Relaxed structures: amorphous SiO2/HfO2 with an oxide layer of 75% Ti and 25% Cs

Each slab has the added oxide between SiO2 below and HfO2 above. Learned potentials melted, quenched and relaxed it. DFT then relaxed only its middle, for up to 12 steps.

A slab (Cs2Hf24O109Si24Ti6), relaxed in r2SCAN:
165
Lattice="10.5 0 0 0 10.5 0 0 0 29" pbc="T T F"
O 0.493 5.216 5.008
O 2.573 7.153 5.196
O 10.473 7.84 5.451
O 10.097 2.412 5.611
Si 1.056 6.641 5.633
O 5.292 7.533 5.715
O 3.752 9.564 5.748
O 7.954 8.522 5.861
Si 0.107 3.94 6
Si 3.743 7.962 6.048
O 7.368 5.939 6.075
O 5.491 1.182 6.214
Si 6.806 7.455 6.331
O 10.063 10.273 6.338
Si 9.496 8.738 6.403
O 2.925 1.389 6.487
Si 4.159 0.345 6.64
O 8.011 1.134 6.748
Si 9.605 1.288 6.72
O 1.523 3.655 6.704
O 6.892 3.44 6.868
O 9.396 4.462 6.937
Si 6.64 1.864 7.145
Si 7.82 4.749 7.101
O 1.114 6.364 7.225
Si 2.595 2.684 7.377
O 3.295 7.754 7.612
O 3.906 3.559 7.696
O 6.683 7.696 7.943
O 9.544 8.254 7.964
O 10.08 1.79 8.213
O 5.128 5.672 8.164
O 4.412 10.347 8.176
Si 2.109 6.927 8.357
O 7.615 5.301 8.619
O 6.284 1.548 8.711
O 2.072 2.208 8.813
Si 4.027 4.717 8.817
Si 6.416 6.373 8.827
O 2.733 5.662 9.141
Si 5.475 0.282 9.339
O 1.261 7.945 9.346
Si 0.581 2.205 9.449
Si 10.12 8.181 9.432
O 6.665 9.754 9.755
O 9.438 9.469 10.123
O 0.499 3.679 10.155
O 4.434 4.055 10.233
O 9.554 6.909 10.226
O 6.288 6.771 10.365
O 4.52 0.523 10.628
O 0.269 1.243 10.732
Si 7.961 9.855 10.744
O 8.139 0.937 11.102
Si 9.506 1.46 11.779
Si 0.29 3.877 11.774
Si 4.876 3.927 11.794
Si 9.642 6.64 11.81
Si 6.638 6.277 11.868
O 6.249 4.73 12.005
O 0.179 5.444 12.039
O 7.739 8.943 12.034
O 9.425 3.047 12.096
Si 4.706 0.902 12.203
O 5.242 2.421 12.213
O 8.186 6.201 12.312
Cs 2.813 8.139 12.322
O 10.249 7.821 12.719
O 3.814 4.58 12.801
O 5.778 7.243 12.835
O 1.414 3.43 12.857
O 5.694 10.355 12.891
O 3.352 0.851 13.108
O 9.745 0.661 13.15
Ti 6.517 8.813 13.505
Ti 2.478 4.342 14.064
O 2.274 6.126 14.466
Ti 9.593 7.948 14.457
O 7.865 8.044 14.547
Si 9.359 0.397 14.694
Ti 3.398 1.327 14.915
O 5.479 8.669 15.077
O 10.193 9.535 15.068
O 7.799 0.365 15.165
O 3.675 3.15 15.238
O 9.938 6.466 15.442
Cs 6.683 5.341 15.562
O 9.829 1.54 15.738
O 1.918 0.952 15.779
O 1.521 4.127 15.768
O 4.564 0.502 15.969
Hf 1.197 6.132 16.152
Ti 5.281 9.459 16.625
Hf 8.081 1.234 17.091
O 1.597 7.901 17.096
Hf 2.992 3.748 17.236
Hf 0.663 1.12 17.329
O 6.861 2.771 17.374
O 4.353 7.994 17.429
O 4.233 5.207 17.553
O 6.754 10.067 17.629
O 9.593 10.359 17.834
O 9.711 2.508 17.865
O 1.638 5.23 17.99
Ti 2.782 8.629 18.23
O 1.924 2.358 18.37
O 4.353 2.566 18.369
O 6.624 6.504 18.451
O 9.628 6.443 18.598
O 4.301 10.107 18.576
O 1.818 10.299 18.635
Hf 4.752 6.348 19.119
Hf 6.237 2.955 19.241
Hf 3.346 1.162 19.348
O 7.771 1.426 19.429
O 2.784 7.256 19.444
Hf 0.887 6.262 19.511
Hf 6.242 9.848 19.6
Hf 9.415 2.931 19.739
O 7.883 4.283 19.698
Hf 8.064 6.431 19.703
Hf 9.698 9.771 19.722
O 7.987 8.688 19.764
O 5.279 4.662 20.129
O 10.423 1.138 20.232
O 5.331 1.176 20.224
O 0.178 4.528 20.247
O 0.262 8.174 20.209
O 5.394 8.152 20.196
O 3.943 2.889 21.849
O 9.195 2.884 21.839
O 3.943 6.385 21.849
O 9.192 6.383 21.84
O 3.943 9.885 21.847
O 9.194 9.882 21.843
O 1.224 2.88 22.043
O 6.473 2.882 22.034
O 1.223 6.383 22.044
O 6.47 6.379 22.041
O 1.223 9.882 22.046
O 6.473 9.881 22.033
Hf 0.111 1.131 22.328
Hf 5.358 1.131 22.324
Hf 0.111 4.632 22.325
Hf 5.356 4.629 22.332
Hf 0.11 8.131 22.328
Hf 5.358 8.132 22.326
Hf 2.696 2.881 23.435
Hf 7.946 2.879 23.424
Hf 2.696 6.382 23.436
Hf 7.947 6.378 23.425
Hf 2.697 9.882 23.434
Hf 7.944 9.879 23.425
O 3.993 1.135 23.801
O 6.8 1.129 23.848
O 9.242 1.134 23.799
O 3.993 4.632 23.811
O 9.242 4.629 23.796
O 3.995 8.134 23.805
O 6.801 8.133 23.848
O 9.242 8.128 23.799
O 1.551 1.132 23.86
O 1.55 4.632 23.855
O 6.801 4.627 23.854
O 1.552 8.132 23.859

A slab (Cs2Hf24O109Si24Ti6), relaxed in r2SCAN:
165
Lattice="10.5 0 0 0 10.5 0 0 0 29" pbc="T T F"
O 1.396 0.926 5.104
O 4.021 1.155 5.146
O 2.792 8.955 5.151
O 6.609 2.054 5.3
O 0.823 3.657 5.41
Si 2.76 0.124 5.564
O 9.337 1.757 5.552
O 4.261 6.503 5.601
O 4.731 3.863 5.675
Si 0.438 2.083 5.794
Si 5.057 2.26 5.832
O 1.676 6.366 5.999
Si 2.963 7.455 5.982
O 9.622 5.495 6.211
Si 7.914 2.068 6.305
Si 0.707 5.04 6.348
Si 5.08 5.308 6.399
O 6.716 5.609 6.412
O 8.079 3.522 7.009
Si 8.201 5.135 6.981
O 2.84 0.066 7.184
O 0.707 1.94 7.376
O 5.08 1.998 7.445
O 7.493 1.018 7.495
O 3.342 8.028 7.459
O 5.368 9.921 7.758
O 1.086 4.467 7.86
O 4.499 5.243 7.929
Si 3.788 9.513 7.952
Si 6.01 0.874 8.174
O 8.447 5.785 8.438
Si 0.792 3.009 8.579
O 6.257 6.849 9.239
O 9.774 2.853 9.253
Si 4.891 5.963 9.352
O 8.637 8.194 9.535
O 3.543 9.578 9.532
Si 7.851 6.762 9.56
O 5.925 1.157 9.748
O 1.776 2.604 9.815
O 3.75 6.969 9.844
O 9.098 0.306 10.007
Si 9.251 1.877 10.445
O 4.975 4.873 10.536
Si 3.719 8.38 10.602
Si 8.97 9.32 10.671
O 8.094 6.044 10.967
O 7.825 2.294 11.1
Si 6.307 1.72 11.211
O 1.821 0.377 11.335
Si 1.47 1.954 11.306
O 5.075 8.643 11.45
O 2.368 8.314 11.45
O 10.353 9.051 11.476
O 10.37 2.031 11.611
O 7.689 9.23 11.649
O 5.447 2.862 11.93
Si 1.35 9.458 11.964
Si 5.14 4.445 12.087
O 6.042 0.525 12.269
Si 6.227 9.409 12.293
O 2.276 2.692 12.468
Si 7.888 5.836 12.551
O 6.383 5.237 12.757
O 3.888 4.57 13.107
O 8.951 4.728 13.088
O 8.227 7.211 13.312
O 1.286 4.994 13.452
Si 2.456 3.899 13.567
O 1.649 9.428 13.552
O 6.096 8.992 13.829
O 9.657 9.66 14.294
Ti 10.165 5.22 14.379
Cs 7.621 2.409 14.524
O 0.36 7.124 14.553
O 3.855 7.809 14.604
Ti 9.181 7.997 14.733
Ti 2.051 8.085 14.716
O 2.357 3.267 15.069
Si 5.387 8.163 15.071
Cs 4.256 0.991 15.265
O 6.213 6.822 15.337
O 10.189 3.797 15.441
O 1.462 0.773 15.506
O 8.811 6.033 15.61
Ti 10.451 10.267 15.944
Ti 0.821 2.381 15.963
O 9.66 1.331 16.091
O 1.85 8.818 16.272
O 5.541 9.124 16.336
O 6.254 4.354 16.525
Ti 7.235 5.899 16.538
O 9.288 8.698 16.467
O 0.832 2.423 17.824
O 7.303 7.404 17.921
O 0.356 10.203 18.026
O 4.068 2.418 18.095
O 3.983 7.634 18.14
O 7.605 2.495 18.195
O 7.952 5.036 18.19
O 3.949 10.16 18.231
O 0.63 4.835 18.293
O 3.999 4.903 18.265
O 0.511 7.676 18.314
O 7.524 10.037 18.314
Hf 5.76 3.584 18.381
Hf 2.297 8.754 18.427
Hf 5.695 8.875 18.374
Hf 9.38 3.625 18.544
Hf 9.233 8.781 18.502
Hf 2.409 3.656 18.633
Hf 0.589 0.886 19.698
Hf 4.081 0.991 19.703
Hf 7.554 1.004 19.683
Hf 0.537 6.258 19.745
Hf 4.056 6.299 19.72
O 9.458 2.096 19.83
Hf 7.486 6.251 19.754
O 2.277 2.115 19.944
O 5.806 2.095 19.886
O 9.174 7.34 19.946
O 5.791 7.412 19.934
O 2.308 7.35 19.971
O 5.884 4.82 20.063
O 2.184 10.038 20.108
O 5.742 10.107 20.139
O 9.339 4.776 20.211
O 2.321 4.85 20.23
O 9.367 10.08 20.169
O 0.547 0.72 21.84
O 4.057 0.72 21.842
O 7.547 0.721 21.843
O 0.551 5.971 21.84
O 4.055 5.969 21.841
O 7.549 5.971 21.841
O 0.551 3.44 22.029
O 4.053 3.439 22.031
O 7.555 3.44 22.033
O 0.547 8.691 22.043
O 4.051 8.691 22.04
O 7.545 8.689 22.042
Hf 2.303 4.554 22.318
Hf 5.804 4.557 22.318
Hf 9.303 4.555 22.319
Hf 2.299 9.802 22.324
Hf 5.799 9.807 22.329
Hf 9.296 9.803 22.326
Hf 0.549 1.967 23.423
Hf 4.051 1.968 23.425
Hf 7.551 1.969 23.427
Hf 0.548 7.214 23.429
Hf 4.05 7.215 23.429
Hf 7.546 7.215 23.43
O 2.299 0.668 23.796
O 5.8 0.672 23.806
O 9.296 0.669 23.799
O 2.3 3.11 23.843
O 5.802 3.115 23.844
O 9.304 3.113 23.849
O 2.299 5.915 23.796
O 5.8 5.917 23.8
O 9.3 5.917 23.798
O 2.299 8.358 23.852
O 5.796 8.361 23.858
O 9.295 8.359 23.854

A slab (Cs2Hf24O109Si24Ti6), relaxed in r2SCAN:
165
Lattice="10.5 0 0 0 10.5 0 0 0 29" pbc="T T F"
O 1.267 0.123 5.095
O 0.49 7.967 5.2
O 6.557 0.323 5.29
O 2.345 2.781 5.267
O 9.202 10.196 5.336
O 3.813 0.568 5.407
O 9.549 5.747 5.588
Si 2.338 1.19 5.725
O 5.148 8.707 5.696
Si 0.176 9.542 5.667
O 1.743 5.409 5.753
O 7.135 4.186 5.913
O 4.388 4.452 5.98
Si 0.481 6.482 5.986
O 7.004 6.656 6.009
Si 5.132 10.328 5.952
Si 2.765 4.144 6.122
Si 7.849 10.387 6.22
Si 8.097 5.47 6.289
Si 6.256 7.944 6.628
Si 5.749 4.013 6.804
O 7.51 8.94 6.891
O 1.971 1.234 7.308
O 0.181 9.492 7.282
O 5.652 2.505 7.358
O 7.8 0.941 7.482
O 5.297 0.058 7.578
O 0.517 6.892 7.56
O 2.685 3.723 7.693
O 8.501 5.274 7.864
O 5.387 7.601 7.958
Si 6.307 1.23 8.13
O 5.978 4.854 8.194
Si 0.326 8.301 8.35
Si 2.272 2.344 8.438
Si 7.353 5.056 8.991
O 1.657 8.73 9.119
O 3.296 1.54 9.448
O 9.669 8.12 9.427
O 1.166 3.146 9.457
Si 5.697 7.3 9.572
O 6.411 1.164 9.71
O 7.08 6.416 9.762
O 7.511 3.815 10.004
O 4.398 6.506 10.106
Cs 9.624 1.016 10.317
O 0.13 5.848 10.485
O 6.216 8.493 10.548
O 3.593 9.279 10.495
Si 1.06 4.415 10.618
Si 3.411 0.425 10.652
Si 1.969 9.047 10.672
Si 10.056 7.373 10.856
O 2.602 4.784 10.996
O 1.839 0.164 11.148
Si 6.235 0.931 11.326
Si 4.031 5.582 11.418
Si 6.817 3.865 11.526
O 5.351 4.542 11.499
O 0.889 8.153 11.483
O 4.639 0.834 11.603
O 0.124 3.623 11.677
O 8.718 7.813 11.666
O 7.29 10.291 11.809
Si 7.233 8.589 11.861
O 6.694 2.313 12.01
O 8.053 4.485 12.366
O 3.826 6.474 12.703
Si 9.457 3.753 12.831
O 9.153 2.221 13.215
O 6.682 8.137 13.267
O 10.145 4.617 13.977
O 4.344 8.768 14.36
Ti 7.917 1.499 14.48
O 4.977 5.002 14.49
Ti 4.512 6.89 14.54
O 8.833 9.248 14.489
O 6.485 0.28 14.716
O 1.374 9.153 14.795
Cs 1.399 2.082 15.025
O 6.817 2.78 15.174
O 7.932 5.213 15.271
Hf 6.989 8.75 15.263
Si 9.544 5.264 15.376
O 10.298 6.687 15.47
Ti 10.15 8.58 15.517
O 5.994 7.013 15.604
Ti 2.982 9.067 15.561
Ti 6.178 4.656 15.696
O 8.894 1.186 15.868
O 3.366 7.195 16.015
O 3.854 0.237 16.181
Hf 5.625 1.346 16.343
O 4.492 2.991 16.258
O 9.971 4.188 16.53
O 8.34 7.841 16.6
O 10.241 9.695 16.938
O 6.702 9.992 17.177
O 5.579 4.875 17.478
O 2.44 9 17.469
Hf 8.697 0.204 17.715
O 7.346 2.169 17.774
O 2.284 2.147 17.89
O 2.766 5.43 18.01
Hf 8.96 3.57 18.145
Hf 3.836 3.666 18.061
Hf 3.226 0.19 18.249
O 8.092 5.458 18.152
Hf 3.519 7.424 18.212
Ti 8.848 7.252 18.275
O 4.827 1.529 18.376
O 9.835 1.633 18.624
O 0.021 6.775 18.601
O 8.512 9.026 18.847
O 5.385 7.117 18.866
O 4.53 9.383 18.985
Hf 6.424 5.44 19.342
O 10.461 3.985 19.366
Hf 6.49 8.947 19.419
Hf 1.092 2.174 19.528
Hf 1.317 5.545 19.492
Hf 6.332 2.147 19.571
O 5.093 3.824 19.664
O 7.225 0.343 19.911
O 2.205 0.478 19.933
O 7.678 3.684 19.927
O 2.531 7.159 19.918
O 7.595 7.155 19.946
O 2.412 3.738 19.959
O 1.155 2.025 21.611
O 6.401 2.031 21.616
O 1.146 5.529 21.615
O 6.398 5.525 21.601
O 1.148 9.02 21.616
O 6.401 9.021 21.61
O 3.679 2.023 21.81
O 8.927 2.028 21.804
O 3.672 5.525 21.803
O 8.925 5.528 21.814
O 3.676 9.023 21.804
O 8.927 9.029 21.817
Hf 2.563 0.274 22.096
Hf 7.814 0.278 22.1
Hf 2.562 3.774 22.094
Hf 7.811 3.778 22.095
Hf 2.558 7.275 22.098
Hf 7.813 7.277 22.095
Hf 5.147 2.025 23.199
Hf 10.398 2.027 23.193
Hf 5.149 5.524 23.186
Hf 10.396 5.526 23.202
Hf 5.147 9.022 23.192
Hf 10.399 9.026 23.203
O 1.192 0.276 23.566
O 4.001 0.273 23.623
O 6.44 0.274 23.567
O 9.252 0.283 23.628
O 1.191 3.778 23.566
O 4 3.776 23.62
O 6.441 3.781 23.567
O 9.249 3.775 23.623
O 1.19 7.277 23.576
O 4 7.274 23.619
O 6.44 7.271 23.562
O 9.249 7.277 23.628

A slab (Cs2Hf24O109Si24Ti6), relaxed in r2SCAN:
165
Lattice="10.5 0 0 0 10.5 0 0 0 29" pbc="T T F"
O 7.506 3.908 5.006
O 5.923 6.235 5.196
O 10.264 2.8 5.284
Si 8.931 3.667 5.792
O 4.933 3.802 5.839
Si 6.281 4.722 5.767
O 3.517 6.931 5.825
O 5.306 8.948 5.838
O 1.143 0.468 5.914
O 2.437 2.69 5.92
O 4.754 1.205 6.131
O 9.44 5.187 6.102
Si 5.055 7.336 6.061
Si 0.943 2.064 6.199
O 1.452 8.335 6.32
Si 3.985 2.627 6.468
O 1.377 5.684 6.645
Si 2.263 7.018 6.828
Si 4.836 10.209 6.796
Si 1.723 9.815 6.899
O 8.547 2.899 7.175
O 3.308 9.922 7.224
O 6.855 5.044 7.257
Si 10.419 5.594 7.323
O 5.298 7.05 7.649
O 0.447 2.175 7.769
O 3.798 2.827 8.073
O 10.167 6.987 8.1
O 5.816 10.239 8.102
Si 6.586 6.3 8.241
O 7.691 7.498 8.306
O 1.031 9.946 8.32
Si 9.658 3 8.354
O 2.628 7.058 8.408
O 10.247 4.505 8.506
Si 9.079 7.594 9.086
O 9.522 9.084 9.476
Si 5.735 0.296 9.662
Si 3.726 2.694 9.651
O 9.308 2.334 9.759
O 6.239 6.038 9.842
Si 0.603 9.391 9.753
O 7.158 0.958 9.98
O 4.577 1.388 9.961
Si 2.37 6.861 9.964
O 4.162 4.164 10.238
O 1.427 8.111 10.332
O 1.709 5.435 10.388
O 9.147 6.729 10.437
O 2.29 2.787 10.492
O 3.801 6.776 10.675
Si 8.26 1.744 10.846
O 5.372 9.712 10.805
Si 2.7 4.317 11.037
O 0.625 10.385 11.018
Si 5.274 6.311 11.156
O 7.551 8.591 11.377
O 7.662 3.054 11.573
Si 8.621 7.444 11.789
O 8.914 0.712 11.938
Si 6.132 8.976 12.032
O 5.503 5.084 12.218
O 5.472 7.536 12.23
Si 10.077 10.094 12.241
O 9.727 8.487 12.429
O 2.892 4.556 12.608
O 8.044 6.21 12.631
Ti 7.344 4.379 12.78
O 6.25 9.762 13.446
O 0.326 10.412 13.63
Cs 0.729 2.829 13.71
O 6.218 3.542 14.004
O 8.638 3.988 14.016
Hf 4.411 4.464 13.985
O 3.625 2.678 14.453
O 1.285 7.643 14.728
O 7.577 1.133 14.826
O 5.532 6.087 14.921
Si 6.446 10.468 14.932
Ti 1.188 9.513 14.979
Ti 7.874 2.882 15.288
Cs 8.577 6.971 15.28
O 2.498 0.314 15.352
O 5.054 0.66 15.376
Si 3.661 1.464 15.523
O 3.245 5.322 15.721
Ti 1.651 6.441 16.041
O 6.863 9.402 16.085
O 0.348 5.234 16.191
O 0.008 9.417 16.246
Ti 4.667 6.506 16.349
O 3.366 7.879 16.338
O 9.389 2.87 16.358
O 6.773 3.624 16.567
O 3.475 2.211 16.973
O 1.262 7.305 17.722
Hf 10.165 3.98 17.793
O 5.428 7.695 17.775
O 5.026 5.238 17.874
O 8.537 5.247 17.969
O 8.645 7.91 17.984
Hf 3.512 8.949 18.046
Hf 6.991 9.189 18.109
O 5.088 10.243 18.095
O 8.735 10.397 18.08
O 1.748 4.581 18.212
Hf 10.383 8.995 18.231
O 1.779 10.03 18.151
Hf 3.595 3.73 18.294
Ti 6.948 4.001 18.298
O 0.213 2.185 18.908
O 5.537 2.869 18.9
O 8.248 2.899 18.909
O 3.366 7.55 19.446
Hf 8.875 1.164 19.545
Hf 1.584 6.228 19.504
Hf 8.65 6.556 19.539
Hf 1.693 0.981 19.563
Hf 5.022 1.077 19.6
Hf 5.218 6.526 19.554
O 3.21 2.292 19.655
O 10.452 7.604 19.797
O 6.886 7.771 19.788
O 6.93 0.179 19.906
O 10.34 5.064 19.92
O 3.5 5.088 20.023
O 6.843 5.173 19.958
O 10.45 10.33 20.035
O 3.443 10.281 20.065
O 1.662 1.011 21.674
O 5.163 1.015 21.674
O 8.663 1.01 21.676
O 1.661 6.258 21.659
O 5.159 6.262 21.658
O 8.665 6.259 21.662
O 1.662 3.729 21.859
O 5.164 3.733 21.861
O 8.666 3.729 21.857
O 1.661 8.983 21.866
O 5.164 8.987 21.869
O 8.662 8.983 21.866
Hf 3.412 4.845 22.14
Hf 6.916 4.845 22.138
Hf 10.415 4.845 22.14
Hf 3.412 10.097 22.157
Hf 6.914 10.099 22.159
Hf 10.412 10.097 22.157
Hf 1.661 7.504 23.248
Hf 5.162 7.505 23.248
Hf 8.662 7.507 23.249
Hf 1.663 2.26 23.257
Hf 5.164 2.263 23.256
Hf 8.665 2.263 23.256
O 3.414 0.963 23.632
O 6.914 0.965 23.634
O 10.416 0.964 23.633
O 3.411 6.208 23.616
O 6.911 6.21 23.611
O 10.416 6.209 23.617
O 3.412 3.406 23.673
O 6.916 3.408 23.671
O 10.413 3.407 23.675
O 3.411 8.649 23.677
O 6.913 8.651 23.681
O 10.41 8.651 23.679

A slab (Cs2Hf24O109Si24Ti6), relaxed in r2SCAN:
165
Lattice="10.5 0 0 0 10.5 0 0 0 29" pbc="T T F"
O 0.204 5.249 5.124
O 2.096 7.242 5.257
O 9.776 2.42 5.378
O 7.091 1.838 5.524
O 10 7.893 5.479
O 7.37 8.236 5.462
O 4.869 7.239 5.593
O 8.949 10.359 5.588
Si 0.604 6.722 5.744
Si 8.625 1.405 6.01
Si 10.411 3.842 5.96
O 4.255 3.054 6.129
Si 3.409 7.758 6.102
Si 8.78 8.806 6.061
O 3.461 9.398 6.126
Si 6.324 7.329 6.314
Si 5.748 2.313 6.412
O 1.421 3.504 6.543
O 7.015 5.874 6.504
O 5.224 0.851 6.933
O 9.135 4.276 6.873
O 2.651 1.291 7.12
Si 2.862 2.906 7.05
Si 3.783 0.12 7.157
O 6.499 3.457 7.284
Si 7.624 4.631 7.328
O 0.657 6.54 7.362
O 3.221 7.095 7.58
O 8.755 1.414 7.653
O 8.639 8.682 7.709
O 6.136 8.044 7.778
Si 1.826 6.92 8.403
O 3.176 3.6 8.509
O 3.758 9.966 8.618
Si 7.291 8.768 8.668
O 7.843 4.937 8.891
O 1.502 8.423 8.905
O 7.026 10.352 8.916
Si 8.2 1.004 9.097
O 2.042 5.807 9.524
Si 2.642 9.315 9.614
O 7.62 2.397 9.68
Si 2.54 4.309 9.889
O 9.32 0.488 10.124
Si 7.944 3.929 10.143
O 7.456 8.082 10.127
Cs 4.923 1.694 10.308
O 1.296 3.411 10.337
O 1.961 10.396 10.631
O 9.384 4.162 10.759
O 3.355 8.466 10.818
O 3.573 4.37 11.149
O 6.795 4.23 11.209
Si 0.177 3.574 11.527
Si 9.425 0.815 11.733
Si 7.552 7.909 11.769
Si 2.646 9.525 11.903
O 10.352 2.08 12.012
O 7.902 1.111 12.276
O 6.71 6.615 12.276
O 9.056 7.669 12.274
O 3.843 10.44 12.428
O 6.835 9.216 12.47
Si 6.742 5.024 12.628
O 9.965 10.089 12.553
O 0.622 4.486 12.731
Si 3.814 4.128 12.787
O 3.766 2.508 12.939
O 1.716 8.872 12.982
O 5.279 4.669 13.192
Si 7.072 0.12 13.273
Ti 10.36 8.484 13.332
Si 4.133 1.056 13.57
O 5.739 0.94 13.669
O 7.853 4.511 13.662
O 2.896 4.878 13.842
O 0.674 6.886 14.091
Ti 1.132 5.197 14.418
O 7.818 10.344 14.675
O 3.274 0.649 14.817
O 0.075 1.062 15.087
Cs 4.779 7.24 15.101
O 10.045 8.78 15.106
O 10.176 4.519 15.324
Ti 8.41 4.359 15.451
Ti 8.928 0.846 15.726
Ti 1.739 0.859 15.858
Ti 0.942 7.834 15.944
O 8.019 2.461 15.97
O 7.553 5.788 16.06
O 1.862 6.149 16.111
O 2.04 9.254 16.145
O 2.082 2.511 16.217
O 8.863 0.326 17.478
O 0.992 0.666 17.794
O 8.701 4.22 17.797
O 0.774 7.762 17.826
O 3.443 0.675 17.885
O 6.348 0.678 17.949
O 6.201 4.143 17.91
O 3.466 4.239 17.905
O 8.644 7.713 17.924
O 6.15 7.758 17.884
O 3.368 7.664 17.965
Hf 7.413 2.522 18.107
O 0.965 4.192 18.073
Hf 7.508 5.971 18.118
Hf 2.307 2.55 18.249
Hf 2.261 5.868 18.2
Hf 2.358 9.435 18.273
Hf 7.464 9.367 18.297
Hf 10.178 0.644 19.383
Hf 4.883 0.714 19.408
O 8.969 2.299 19.4
Hf 4.866 4.214 19.435
Hf 10.043 4.16 19.407
Hf 4.829 7.65 19.44
Hf 10.031 7.664 19.457
O 8.957 5.91 19.639
O 3.775 2.448 19.684
O 3.719 5.924 19.717
O 3.792 9.454 19.709
O 8.956 9.502 19.688
O 0.984 6.048 19.849
O 6.253 5.952 19.831
O 1.015 9.442 19.845
O 0.977 2.349 19.874
O 6.284 2.448 19.866
O 6.275 9.423 19.905
O 5.108 0.686 21.546
O 10.359 0.687 21.544
O 5.108 4.186 21.547
O 10.358 4.185 21.542
O 5.108 7.685 21.543
O 10.357 7.692 21.544
O 2.387 0.691 21.739
O 7.637 0.684 21.744
O 2.387 4.189 21.741
O 7.635 4.183 21.741
O 2.386 7.691 21.736
O 7.636 7.687 21.742
Hf 1.272 2.439 22.027
Hf 6.521 2.433 22.03
Hf 1.272 5.941 22.024
Hf 6.522 5.935 22.029
Hf 1.269 9.441 22.025
Hf 6.521 9.436 22.03
Hf 3.856 0.687 23.13
Hf 9.109 0.685 23.132
Hf 3.858 4.188 23.132
Hf 9.109 4.185 23.128
Hf 3.856 7.689 23.127
Hf 9.108 7.688 23.13
O 5.153 2.436 23.504
O 10.404 2.439 23.5
O 5.154 5.94 23.503
O 10.405 5.94 23.497
O 5.147 9.436 23.498
O 10.4 9.441 23.5
O 2.711 2.44 23.556
O 7.962 2.436 23.557
O 2.712 5.941 23.551
O 7.964 5.935 23.552
O 2.705 9.44 23.555
O 7.957 9.437 23.563
